Relaxed structures from a DFT study of the bcc Mo(110) / Al2Mo-terminated R-3c Al5Mo(0001) junction

They can include metastable forms and reference structures, such as a clean host or a free molecule. Learned potentials proposed many of the starting structures, and made any amorphous part.

The stack (Al60Mo90), relaxed in r2SCAN under constraints:
150
Lattice="8.3396 0 0 3.9424 12.5609 0 0 0 33" pbc="T T F"
Mo 0.95 1.256 6.5
Mo 3.73 1.256 6.5
Mo 6.51 1.256 6.5
Mo 2.851 3.768 6.5
Mo 5.63 3.768 6.5
Mo 8.41 3.768 6.5
Mo 1.971 6.28 6.5
Mo 4.751 6.28 6.5
Mo 7.531 6.28 6.5
Mo 3.872 8.793 6.5
Mo 6.651 8.793 6.5
Mo 9.431 8.793 6.5
Mo 5.772 11.305 6.5
Mo 8.552 11.305 6.5
Mo 11.332 11.305 6.5
Mo 0 0 8.734
Mo 2.78 0 8.734
Mo 5.56 0 8.734
Mo 1.9 2.512 8.734
Mo 4.68 2.512 8.734
Mo 7.46 2.512 8.734
Mo 3.801 5.024 8.734
Mo 6.581 5.024 8.734
Mo 9.361 5.024 8.734
Mo 2.921 7.537 8.734
Mo 5.701 7.537 8.734
Mo 8.481 7.537 8.734
Mo 4.822 10.049 8.734
Mo 7.602 10.049 8.734
Mo 10.382 10.049 8.734
Mo 0.955 1.258 10.964
Mo 3.732 1.254 10.977
Mo 6.513 1.256 10.958
Mo 2.846 3.769 10.963
Mo 5.628 3.77 10.964
Mo 8.408 3.774 10.978
Mo 4.741 6.281 10.974
Mo 7.521 6.283 10.969
Mo 10.311 6.285 10.969
Mo 3.871 8.792 10.974
Mo 6.656 8.791 10.973
Mo 9.426 8.791 10.972
Mo 5.773 11.298 10.963
Mo 8.56 11.302 10.968
Mo 11.339 11.304 10.972
Mo 2.797 -0.001 13.196
Mo 1.902 2.514 13.177
Mo 4.679 2.517 13.194
Mo 7.463 2.511 13.197
Mo 3.784 5.03 13.206
Mo 6.561 5.029 13.18
Mo 9.343 5.025 13.201
Mo 2.901 7.543 13.201
Mo 5.68 7.547 13.226
Mo 8.486 7.535 13.196
Mo 4.838 10.04 13.189
Mo 7.596 10.046 13.195
Mo 10.4 10.041 13.218
Mo 3.962 12.559 13.193
Mo 9.518 12.557 13.175
Mo 6.522 1.247 15.418
Mo 0.991 1.28 15.428
Mo 3.769 1.278 15.362
Mo 2.812 3.747 15.425
Mo 5.621 3.771 15.441
Mo 8.383 3.755 15.376
Mo 7.45 6.23 15.4
Mo 4.673 6.276 15.396
Mo 6.657 8.759 15.418
Mo 9.406 8.806 15.424
Mo 5.812 11.293 15.438
Mo 8.619 11.35 15.409
Mo 11.409 11.315 15.356
Mo 10.261 6.28 15.467
Mo 3.864 8.794 15.508
Al 2.943 0.039 17.512
Al 7.477 2.502 17.548
Al 8.195 7.483 17.505
Al 7.803 10.144 17.52
Al 10.644 10.109 17.496
Al 4.679 2.492 17.579
Al 9.185 4.968 17.584
Al 3.633 5.053 17.57
Al 5.334 7.475 17.618
Al 4.09 12.548 17.555
Mo 5.745 0.003 17.743
Mo 1.901 2.487 17.754
Mo 6.367 4.993 17.758
Mo 5.12 10.088 17.759
Mo 2.493 7.532 17.856
Al 3.406 1.442 19.787
Al 7.636 3.972 19.842
Al 7.081 8.987 19.822
Al 11.452 11.429 19.769
Al 5.808 11.571 19.849
Al 6.172 1.519 19.857
Al 0.569 1.566 19.87
Al 2.088 4.006 19.893
Al 4.833 4.042 19.872
Al 6.234 6.454 19.949
Al 8.95 6.513 19.858
Al 4.241 8.921 19.862
Al 9.923 9.02 19.905
Al 8.597 11.576 19.871
Al 3.413 6.386 19.96
Al 4.732 2.377 21.976
Al 8.923 4.885 21.995
Al 4.718 7.398 22.004
Al 8.702 9.94 22.016
Al 4.486 12.443 21.972
Al 1.96 2.363 22.142
Mo 7.513 2.389 22.085
Mo 3.347 4.866 22.119
Mo 7.492 7.422 22.073
Mo 3.148 9.935 22.109
Al 5.916 9.927 22.125
Mo 7.289 12.421 22.066
Al 10.076 12.423 22.124
Al 6.126 4.869 22.164
Al 10.252 7.412 22.15
Al 2.017 0.673 24.274
Al 4.751 0.772 24.26
Al 7.61 0.767 24.276
Al 6.141 3.185 24.274
Al 3.394 3.28 24.276
Al 8.876 3.285 24.26
Al 1.926 5.698 24.274
Al 4.661 5.797 24.26
Al 7.519 5.792 24.276
Al 6.05 8.21 24.274
Al 3.303 8.304 24.276
Al 8.785 8.309 24.26
Al 10.174 10.722 24.274
Al 4.57 10.821 24.26
Al 7.428 10.816 24.276
Al 1.973 2.376 26.387
Al 6.097 4.888 26.387
Al 10.222 7.4 26.387
Al 6.006 9.912 26.387
Al 10.131 12.424 26.387
Mo 4.749 2.383 26.451
Al 7.525 2.39 26.514
Al 3.309 4.902 26.514
Mo 8.873 4.895 26.451
Mo 4.658 7.407 26.451
Al 7.434 7.414 26.514
Al 3.218 9.926 26.514
Mo 8.782 9.919 26.451
Mo 4.567 12.431 26.451
Al 7.343 12.438 26.514

The stack (Al60Mo90), relaxed in r2SCAN under constraints:
150
Lattice="8.3396 0 0 3.9424 12.5609 0 0 0 33" pbc="T T F"
Mo 0.95 1.256 6.5
Mo 3.73 1.256 6.5
Mo 6.51 1.256 6.5
Mo 2.851 3.768 6.5
Mo 5.63 3.768 6.5
Mo 8.41 3.768 6.5
Mo 1.971 6.28 6.5
Mo 4.751 6.28 6.5
Mo 7.531 6.28 6.5
Mo 3.872 8.793 6.5
Mo 6.651 8.793 6.5
Mo 9.431 8.793 6.5
Mo 5.772 11.305 6.5
Mo 8.552 11.305 6.5
Mo 11.332 11.305 6.5
Mo 0 0 8.734
Mo 2.78 0 8.734
Mo 5.56 0 8.734
Mo 1.9 2.512 8.734
Mo 4.68 2.512 8.734
Mo 7.46 2.512 8.734
Mo 3.801 5.024 8.734
Mo 6.581 5.024 8.734
Mo 9.361 5.024 8.734
Mo 2.921 7.537 8.734
Mo 5.701 7.537 8.734
Mo 8.481 7.537 8.734
Mo 4.822 10.049 8.734
Mo 7.602 10.049 8.734
Mo 10.382 10.049 8.734
Mo 0.949 1.253 10.966
Mo 3.734 1.257 10.971
Mo 6.512 1.256 10.97
Mo 2.852 3.767 10.975
Mo 5.633 3.768 10.96
Mo 8.416 3.768 10.969
Mo 4.751 6.281 10.963
Mo 7.53 6.282 10.979
Mo 10.31 6.28 10.96
Mo 3.869 8.796 10.973
Mo 6.647 8.794 10.965
Mo 9.429 8.793 10.964
Mo 5.779 11.308 10.967
Mo 8.547 11.305 10.971
Mo 11.328 11.306 10.968
Mo 0.015 -0.001 13.183
Mo 5.559 0 13.21
Mo 1.913 2.511 13.213
Mo 4.688 2.497 13.187
Mo 7.458 2.518 13.188
Mo 3.802 5.023 13.192
Mo 6.584 5.028 13.198
Mo 9.364 5.021 13.185
Mo 2.922 7.536 13.193
Mo 5.695 7.542 13.188
Mo 8.478 7.534 13.193
Mo 4.812 10.049 13.199
Mo 7.606 10.049 13.199
Mo 10.366 10.064 13.19
Mo 6.711 12.559 13.202
Mo 0.962 1.29 15.422
Mo 6.526 1.282 15.374
Mo 2.898 3.782 15.389
Mo 5.633 3.77 15.417
Mo 8.447 3.798 15.433
Mo 4.758 6.295 15.438
Mo 7.524 6.284 15.394
Mo 10.289 6.257 15.415
Mo 3.831 8.785 15.387
Mo 6.61 8.764 15.404
Mo 9.417 8.776 15.421
Mo 5.744 11.279 15.417
Mo 8.565 11.298 15.446
Mo 11.338 11.309 15.446
Mo 3.746 1.242 15.472
Al 7.956 2.432 17.634
Al 2.392 2.454 17.591
Al 3.89 5.004 17.599
Al 6.694 4.986 17.553
Al 2.704 7.584 17.561
Al 8.259 7.581 17.596
Al 6.876 10.112 17.619
Al 4.122 10.086 17.681
Al 10.691 12.549 17.684
Mo 5.231 2.49 17.802
Mo 9.466 5.018 17.751
Mo 5.455 7.56 17.753
Mo 9.612 10.063 17.825
Mo 5.218 12.545 17.815
Al 7.985 12.551 17.809
Al 2.58 4.092 19.849
Al 6.801 6.597 19.842
Al 1.193 1.626 19.909
Al 6.719 1.601 19.915
Al 3.916 1.687 19.915
Al 5.377 4.162 19.873
Al 8.119 4.174 19.872
Al 3.989 6.696 19.86
Al 9.588 6.661 19.863
Al 5.385 9.147 19.906
Al 10.906 9.115 19.899
Al 8.098 9.183 19.878
Al 6.566 11.643 19.934
Al 3.765 11.692 19.88
Al 9.416 11.647 19.959
Al 8.188 2.508 22.012
Al 3.986 5.014 21.993
Al 8.144 7.505 21.99
Al 3.937 10.023 22.005
Al 8.023 12.551 22.025
Mo 2.622 2.496 22.111
Mo 6.766 4.992 22.097
Mo 2.577 7.5 22.1
Mo 6.704 10.026 22.107
Mo 10.794 12.546 22.117
Al 5.395 2.502 22.169
Al 9.541 5.001 22.15
Al 5.353 7.502 22.155
Al 9.473 10.009 22.171
Al 5.22 12.544 22.168
Al 5.487 0.78 24.29
Al 2.74 0.874 24.292
Al 8.222 0.879 24.276
Al 1.272 3.292 24.29
Al 4.006 3.392 24.276
Al 6.864 3.387 24.292
Al 5.396 5.805 24.29
Al 2.649 5.899 24.292
Al 8.131 5.904 24.276
Al 9.52 8.317 24.29
Al 3.915 8.416 24.276
Al 6.773 8.411 24.292
Al 5.305 10.829 24.29
Al 8.04 10.928 24.276
Al 10.898 10.923 24.292
Al 5.443 2.483 26.403
Al 9.567 4.995 26.403
Al 5.352 7.507 26.403
Al 9.476 10.019 26.403
Al 5.261 12.531 26.403
Al 2.655 2.497 26.53
Mo 8.219 2.49 26.466
Mo 4.004 5.002 26.466
Al 6.779 5.009 26.53
Al 2.564 7.521 26.53
Mo 8.128 7.514 26.466
Mo 3.913 10.026 26.466
Al 6.688 10.033 26.53
Mo 8.037 12.538 26.466
Al 10.813 12.545 26.53

The stack (Al60Mo90), relaxed in r2SCAN under constraints:
150
Lattice="8.3396 0 0 3.9424 12.5609 0 0 0 33" pbc="T T F"
Mo 0.95 1.256 6.5
Mo 3.73 1.256 6.5
Mo 6.51 1.256 6.5
Mo 2.851 3.768 6.5
Mo 5.63 3.768 6.5
Mo 8.41 3.768 6.5
Mo 1.971 6.28 6.5
Mo 4.751 6.28 6.5
Mo 7.531 6.28 6.5
Mo 3.872 8.793 6.5
Mo 6.651 8.793 6.5
Mo 9.431 8.793 6.5
Mo 5.772 11.305 6.5
Mo 8.552 11.305 6.5
Mo 11.332 11.305 6.5
Mo 0 0 8.734
Mo 2.78 0 8.734
Mo 5.56 0 8.734
Mo 1.9 2.512 8.734
Mo 4.68 2.512 8.734
Mo 7.46 2.512 8.734
Mo 3.801 5.024 8.734
Mo 6.581 5.024 8.734
Mo 9.361 5.024 8.734
Mo 2.921 7.537 8.734
Mo 5.701 7.537 8.734
Mo 8.481 7.537 8.734
Mo 4.822 10.049 8.734
Mo 7.602 10.049 8.734
Mo 10.382 10.049 8.734
Mo 0.955 1.253 10.957
Mo 3.735 1.254 10.973
Mo 6.514 1.255 10.962
Mo 2.845 3.774 10.968
Mo 5.631 3.772 10.963
Mo 8.411 3.766 10.971
Mo 4.745 6.285 10.972
Mo 7.525 6.281 10.974
Mo 10.306 6.285 10.969
Mo 3.875 8.787 10.976
Mo 6.657 8.794 10.973
Mo 9.428 8.789 10.973
Mo 5.773 11.302 10.969
Mo 8.561 11.302 10.966
Mo 11.337 11.296 10.976
Mo 0.01 -0.001 13.198
Mo 1.904 2.516 13.18
Mo 4.676 2.505 13.189
Mo 7.461 2.519 13.184
Mo 3.793 5.019 13.18
Mo 6.57 5.031 13.181
Mo 9.339 5.042 13.22
Mo 2.907 7.547 13.202
Mo 5.699 7.534 13.227
Mo 8.479 7.548 13.209
Mo 4.841 10.035 13.204
Mo 7.609 10.047 13.206
Mo 10.408 10.048 13.207
Mo 6.737 12.558 13.19
Mo 9.524 12.552 13.185
Mo 0.99 1.295 15.388
Mo 3.769 1.262 15.384
Mo 6.527 1.257 15.431
Mo 2.818 3.739 15.419
Mo 5.626 3.769 15.407
Mo 8.37 3.753 15.377
Mo 4.694 6.256 15.357
Mo 10.264 6.254 15.427
Mo 9.442 8.799 15.443
Mo 5.824 11.334 15.429
Mo 8.605 11.344 15.397
Mo 11.386 11.335 15.382
Mo 7.466 6.273 15.502
Mo 3.881 8.795 15.511
Mo 6.671 8.806 15.45
Al 5.407 7.486 17.524
Al 4.767 2.47 17.559
Al 7.556 2.488 17.596
Al 3.638 5.004 17.571
Al 9.116 4.995 17.551
Al 2.412 7.584 17.633
Al 4.404 12.542 17.574
Al 7.153 12.521 17.614
Mo 1.997 2.514 17.747
Mo 6.309 4.969 17.745
Mo 8.085 7.534 17.73
Al 8.589 10.094 17.671
Mo 5.88 10.079 17.849
Al 11.46 10.172 17.771
Mo 9.99 12.519 17.79
Al 8.969 3.469 19.849
Al 7.667 5.89 19.848
Al 4.827 5.969 19.837
Al 3.67 8.465 19.827
Al 1.978 0.921 19.887
Al 7.582 0.877 19.868
Al 4.78 0.951 19.881
Al 3.434 3.368 19.856
Al 6.179 3.392 19.864
Al 2.016 5.976 19.87
Al 6.35 8.431 19.869
Al 9.152 8.502 19.895
Al 4.672 11.047 19.927
Al 7.443 10.985 19.904
Al 10.148 11.001 19.953
Al 3.445 0.053 22.008
Al 7.604 2.549 21.988
Al 3.423 5.048 21.984
Al 7.572 7.546 22.038
Al 3.281 10.072 22.006
Mo 0.676 0.043 22.101
Al 2.048 2.561 22.143
Mo 4.825 2.557 22.092
Al 6.208 5.065 22.134
Mo 8.979 5.051 22.1
Mo 4.795 7.562 22.092
Al 10.365 7.564 22.099
Al 6.083 10.06 22.149
Mo 8.841 10.077 22.101
Al 6.244 0.056 22.165
Al 0.618 1.648 24.281
Al 3.476 1.642 24.265
Al 6.211 1.742 24.279
Al 4.743 4.16 24.281
Al 7.601 4.155 24.265
Al 1.996 4.254 24.279
Al 3.385 6.667 24.265
Al 8.867 6.672 24.281
Al 6.12 6.766 24.279
Al 4.652 9.184 24.281
Al 7.51 9.179 24.265
Al 10.244 9.278 24.279
Al 8.776 11.696 24.281
Al 11.634 11.691 24.265
Al 6.029 11.79 24.279
Al 6.255 0.039 26.392
Al 2.04 2.551 26.392
Al 6.164 5.064 26.392
Al 10.288 7.576 26.392
Al 6.073 10.088 26.392
Al 0.703 0.025 26.519
Mo 3.479 0.032 26.455
Al 4.828 2.537 26.519
Mo 7.603 2.544 26.455
Al 8.952 5.049 26.519
Mo 3.388 5.057 26.455
Al 4.737 7.562 26.519
Mo 7.512 7.569 26.455
Mo 3.297 10.081 26.455
Al 8.861 10.074 26.519

The stack (Al60Mo89), relaxed in r2SCAN under constraints:
149
Lattice="8.3396 0 0 3.9424 12.5609 0 0 0 33" pbc="T T F"
Mo 0.95 1.256 6.5
Mo 3.73 1.256 6.5
Mo 6.51 1.256 6.5
Mo 2.851 3.768 6.5
Mo 5.63 3.768 6.5
Mo 8.41 3.768 6.5
Mo 1.971 6.28 6.5
Mo 4.751 6.28 6.5
Mo 7.531 6.28 6.5
Mo 3.872 8.793 6.5
Mo 6.651 8.793 6.5
Mo 9.431 8.793 6.5
Mo 5.772 11.305 6.5
Mo 8.552 11.305 6.5
Mo 11.332 11.305 6.5
Mo 0 0 8.734
Mo 2.78 0 8.734
Mo 5.56 0 8.734
Mo 1.9 2.512 8.734
Mo 4.68 2.512 8.734
Mo 7.46 2.512 8.734
Mo 3.801 5.024 8.734
Mo 6.581 5.024 8.734
Mo 9.361 5.024 8.734
Mo 2.921 7.537 8.734
Mo 5.701 7.537 8.734
Mo 8.481 7.537 8.734
Mo 4.822 10.049 8.734
Mo 7.602 10.049 8.734
Mo 10.382 10.049 8.734
Mo 0.951 1.249 10.956
Mo 3.735 1.255 10.962
Mo 6.521 1.256 10.979
Mo 2.86 3.758 10.984
Mo 5.633 3.767 10.951
Mo 8.413 3.757 10.974
Mo 4.752 6.282 10.959
Mo 7.529 6.282 10.975
Mo 10.306 6.273 10.959
Mo 3.862 8.794 10.969
Mo 6.649 8.799 10.96
Mo 9.434 8.799 10.965
Mo 5.767 11.312 10.983
Mo 8.554 11.317 10.984
Mo 11.334 11.305 10.968
Mo 2.772 0.002 13.187
Mo 8.323 0.014 13.237
Mo 1.913 2.508 13.194
Mo 4.721 2.486 13.196
Mo 7.471 2.499 13.211
Mo 3.812 5.022 13.185
Mo 6.593 5.004 13.193
Mo 9.371 5.027 13.165
Mo 2.911 7.544 13.196
Mo 5.682 7.535 13.172
Mo 8.468 7.536 13.189
Mo 7.601 10.043 13.182
Mo 4.81 10.06 13.2
Mo 10.362 10.064 13.191
Mo 9.522 12.559 13.228
Mo 2.903 3.781 15.348
Mo 0.986 1.244 15.43
Mo 3.809 1.31 15.397
Mo 5.665 3.71 15.413
Mo 8.467 3.795 15.403
Mo 4.764 6.262 15.417
Mo 7.512 6.269 15.356
Mo 10.292 6.258 15.405
Mo 6.574 8.749 15.373
Mo 3.795 8.814 15.373
Mo 9.384 8.794 15.447
Mo 5.793 11.294 15.421
Mo 8.52 11.316 15.388
Mo 11.376 11.289 15.448
Al 5.991 0.267 17.124
Al 7.541 2.44 17.386
Al 3.133 0.12 17.548
Al 2.022 2.547 17.493
Al 6.603 5.009 17.512
Al 2.732 7.6 17.537
Al 7.279 10.004 17.481
Al 3.791 5.04 17.557
Al 8.285 7.505 17.563
Al 4.422 9.987 17.61
Mo 0.386 0.043 17.726
Mo 4.832 2.554 17.699
Mo 9.369 5.043 17.714
Mo 5.473 7.514 17.712
Mo 9.94 10.127 17.791
Al 6.63 1.418 19.666
Al 2.511 3.996 19.744
Al 9.035 11.679 19.745
Al 0.981 1.546 19.827
Al 5.285 4.076 19.822
Al 8.017 4.088 19.794
Al 6.759 6.511 19.794
Al 3.944 6.596 19.834
Al 8.093 9.106 19.826
Al 6.185 11.529 19.787
Al 11.689 11.472 19.815
Al 3.768 1.606 19.861
Al 9.539 6.559 19.856
Al 10.868 8.945 19.898
Al 5.372 8.987 19.908
Al 7.986 2.44 21.918
Al 3.84 4.934 21.933
Al 8.035 7.451 21.946
Mo 2.455 2.42 22.031
Mo 6.627 4.943 22.037
Al 3.829 9.952 21.951
Mo 6.601 9.976 22.032
Al 7.823 12.48 21.957
Mo 10.598 12.504 22.048
Al 5.25 2.419 22.08
Al 9.404 4.917 22.091
Mo 2.459 7.428 22.069
Al 5.24 7.421 22.119
Al 9.365 10.001 22.082
Al 5.029 12.48 22.085
Al 5.343 0.722 24.226
Al 2.596 0.816 24.228
Al 8.078 0.821 24.211
Al 1.128 3.234 24.226
Al 3.862 3.333 24.211
Al 6.72 3.328 24.228
Al 5.252 5.746 24.226
Al 2.505 5.84 24.228
Al 7.987 5.845 24.211
Al 9.376 8.258 24.226
Al 3.771 8.357 24.211
Al 6.629 8.352 24.228
Al 5.161 10.77 24.226
Al 7.896 10.87 24.211
Al 10.754 10.864 24.228
Al 5.299 2.424 26.338
Al 9.423 4.936 26.338
Al 5.208 7.448 26.338
Al 9.332 9.96 26.338
Al 5.117 12.473 26.338
Mo 8.075 2.431 26.402
Mo 3.86 4.943 26.402
Mo 7.984 7.455 26.402
Mo 3.769 9.968 26.402
Mo 7.893 12.48 26.402
Al 2.511 2.438 26.465
Al 6.635 4.95 26.465
Al 2.42 7.462 26.465
Al 6.544 9.975 26.465
Al 10.669 12.487 26.465

One of the parted halves (Mo75), relaxed in r2SCAN with the first 30 atoms held:
75
Lattice="8.3396 0 0 3.9424 12.5609 0 0 0 33" pbc="T T F"
Mo 0.95 1.256 6.5
Mo 3.73 1.256 6.5
Mo 6.51 1.256 6.5
Mo 2.851 3.768 6.5
Mo 5.63 3.768 6.5
Mo 8.41 3.768 6.5
Mo 1.971 6.28 6.5
Mo 4.751 6.28 6.5
Mo 7.531 6.28 6.5
Mo 3.872 8.793 6.5
Mo 6.651 8.793 6.5
Mo 9.431 8.793 6.5
Mo 5.772 11.305 6.5
Mo 8.552 11.305 6.5
Mo 11.332 11.305 6.5
Mo 0 0 8.734
Mo 2.78 0 8.734
Mo 5.56 0 8.734
Mo 1.9 2.512 8.734
Mo 4.68 2.512 8.734
Mo 7.46 2.512 8.734
Mo 3.801 5.024 8.734
Mo 6.581 5.024 8.734
Mo 9.361 5.024 8.734
Mo 2.921 7.537 8.734
Mo 5.701 7.537 8.734
Mo 8.481 7.537 8.734
Mo 4.822 10.049 8.734
Mo 7.602 10.049 8.734
Mo 10.382 10.049 8.734
Mo 0.95 1.256 10.967
Mo 3.73 1.256 10.967
Mo 6.51 1.256 10.967
Mo 2.851 3.768 10.967
Mo 5.631 3.768 10.967
Mo 8.41 3.768 10.967
Mo 1.971 6.28 10.966
Mo 4.751 6.28 10.966
Mo 7.531 6.28 10.967
Mo 3.872 8.793 10.966
Mo 6.652 8.793 10.966
Mo 9.431 8.793 10.967
Mo 5.772 11.305 10.967
Mo 8.552 11.305 10.967
Mo 11.332 11.305 10.967
Mo 0 0 13.209
Mo 2.78 0 13.209
Mo 5.56 0 13.21
Mo 1.9 2.512 13.209
Mo 4.68 2.512 13.209
Mo 7.46 2.512 13.21
Mo 3.801 5.025 13.209
Mo 6.581 5.024 13.209
Mo 9.361 5.024 13.209
Mo 2.922 7.536 13.209
Mo 5.701 7.537 13.21
Mo 8.481 7.536 13.209
Mo 4.822 10.049 13.209
Mo 7.602 10.049 13.21
Mo 10.382 10.049 13.209
Mo 0.95 1.256 15.34
Mo 3.73 1.256 15.339
Mo 6.51 1.256 15.34
Mo 2.851 3.768 15.34
Mo 5.631 3.768 15.339
Mo 8.411 3.768 15.34
Mo 1.972 6.28 15.34
Mo 4.751 6.28 15.34
Mo 7.531 6.28 15.339
Mo 3.872 8.792 15.34
Mo 6.651 8.792 15.34
Mo 9.432 8.792 15.339
Mo 5.772 11.304 15.34
Mo 8.552 11.304 15.34
Mo 11.332 11.305 15.339

One of the parted halves (Al60Mo15), relaxed in r2SCAN with the first 30 atoms held:
75
Lattice="8.3396 0 0 3.9424 12.5609 0 0 0 33" pbc="T T F"
Al 5.487 0.78 24.29
Al 2.74 0.874 24.292
Al 8.222 0.879 24.276
Al 1.272 3.292 24.29
Al 4.006 3.392 24.276
Al 6.864 3.387 24.292
Al 5.396 5.805 24.29
Al 2.649 5.899 24.292
Al 8.131 5.904 24.276
Al 9.52 8.317 24.29
Al 3.915 8.416 24.276
Al 6.773 8.411 24.292
Al 5.305 10.829 24.29
Al 8.04 10.928 24.276
Al 10.898 10.923 24.292
Al 5.443 2.483 26.403
Al 9.567 4.995 26.403
Al 5.352 7.507 26.403
Al 9.476 10.019 26.403
Al 5.261 12.531 26.403
Al 2.655 2.497 26.53
Mo 8.219 2.49 26.466
Mo 4.004 5.002 26.466
Al 6.779 5.009 26.53
Al 2.564 7.521 26.53
Mo 8.128 7.514 26.466
Mo 3.913 10.026 26.466
Al 6.688 10.033 26.53
Mo 8.037 12.538 26.466
Al 10.813 12.545 26.53
Al 6.845 0.005 17.541
Al 2.626 2.522 17.542
Al 6.753 5.03 17.54
Al 2.538 7.54 17.54
Al 6.661 10.056 17.542
Al 8.202 2.505 17.626
Al 3.99 5.017 17.625
Al 8.115 7.526 17.626
Al 3.897 10.041 17.627
Al 8.024 12.55 17.627
Mo 1.29 0.003 17.893
Mo 5.412 2.513 17.894
Mo 9.537 5.026 17.893
Mo 5.324 7.54 17.894
Mo 9.447 10.049 17.894
Al 1.273 1.637 19.901
Al 6.817 1.579 19.869
Al 3.983 1.65 19.864
Al 2.602 4.093 19.868
Al 5.398 4.148 19.901
Al 8.109 4.164 19.865
Al 6.727 6.604 19.868
Al 3.894 6.675 19.864
Al 9.523 6.661 19.901
Al 10.851 9.116 19.868
Al 5.307 9.173 19.901
Al 8.017 9.187 19.864
Al 6.635 11.629 19.869
Al 3.804 11.7 19.864
Al 9.431 11.684 19.901
Al 8.209 2.497 21.999
Al 3.993 5.009 21.999
Al 8.118 7.521 21.999
Al 3.902 10.034 21.999
Al 8.027 12.545 21.999
Mo 2.647 2.491 22.115
Mo 6.771 5.003 22.115
Mo 2.556 7.515 22.115
Mo 6.68 10.027 22.115
Mo 10.805 12.539 22.115
Al 5.418 2.486 22.169
Al 9.543 4.999 22.169
Al 5.328 7.511 22.169
Al 9.451 10.023 22.169
Al 5.236 12.536 22.169
